Computed properties of Li2Se2SbPS2 (Pm)

This crystal was built from LiSeAsS (Pm; itself a constructed crystal) by making a 3 + 3 superlattice of As and P (001) planes (on the ordered crystal's own axes), then replacing As by Sb.

The geometry is from PBEsol (GPAW, 550 eV cutoff) under symmetry constraints. Values from the machine-learned potential PET-MAD-S 1.6 follow a separate relaxation.

Computing times, on virtual CPUs of a shared AMD EPYC server
Method | k-points | One run
PBEsol (GPAW) | 8×8×1 | 5.8 min on 8 CPUs
r2SCAN (VASP) | 8×8×1 | not given
MGGAC (VASP) | 8×8×1 | not given
HSE06 (VASP) | 8×8×1 | not given
PET-MAD-S 1.6 | n/a | under 1 s on 1 CPU
One run is the wall time to compute the 24-atom cell from scratch, at fixed geometry with those k-points, plus any analysis of its bands, orbitals and charges, which differs between methods. HSE06 (VASP) takes its exact exchange from every second k-point along each axis.

The formation energy's elemental references include orthorhombic P and the S8 molecule.

The crystal is monoclinic (Pm). Its primitive cell in POSCAR format:
Li2Se2SbPS2
1.0
0 -3.7681 0
-3.9419 0 -0.0209
1.6936 0 -33.3241
Li S P Sb Se
6 6 3 3 6
Direct
0 0.9093 0.9916
0 0.9778 0.164
0 0.0472 0.3358
0 0.1172 0.5083
0 0.0384 0.6694
0 0.9737 0.8307
0.5 0.438 0.9878
0.5 0.473 0.1596
0.5 0.5436 0.3311
0.5 0.6167 0.503
0.5 0.5671 0.6653
0.5 0.5035 0.8266
0.5 0.3897 0.9256
0.5 0.5173 0.6034
0.5 0.4542 0.7648
0.5 0.4452 0.0882
0.5 0.5157 0.2597
0.5 0.5849 0.432
0 0.0004 0.9115
0 0.9481 0.0732
0 0.0109 0.245
0 0.0797 0.4168
0 0.1283 0.5888
0 0.0656 0.7502

At 0 K, PET-MAD-S 1.6 finds no imaginary vibration at the zone centre.

Property | PBEsol | PET-MAD-S 1.6
Formation energy (eV/atom) | −0.616 | −0.685
Volume per atom (Å³) | 20.63 | 21.75
Bulk modulus (GPa) | n/a | 29

It has no band gap in PBEsol. It has none in HSE06 either.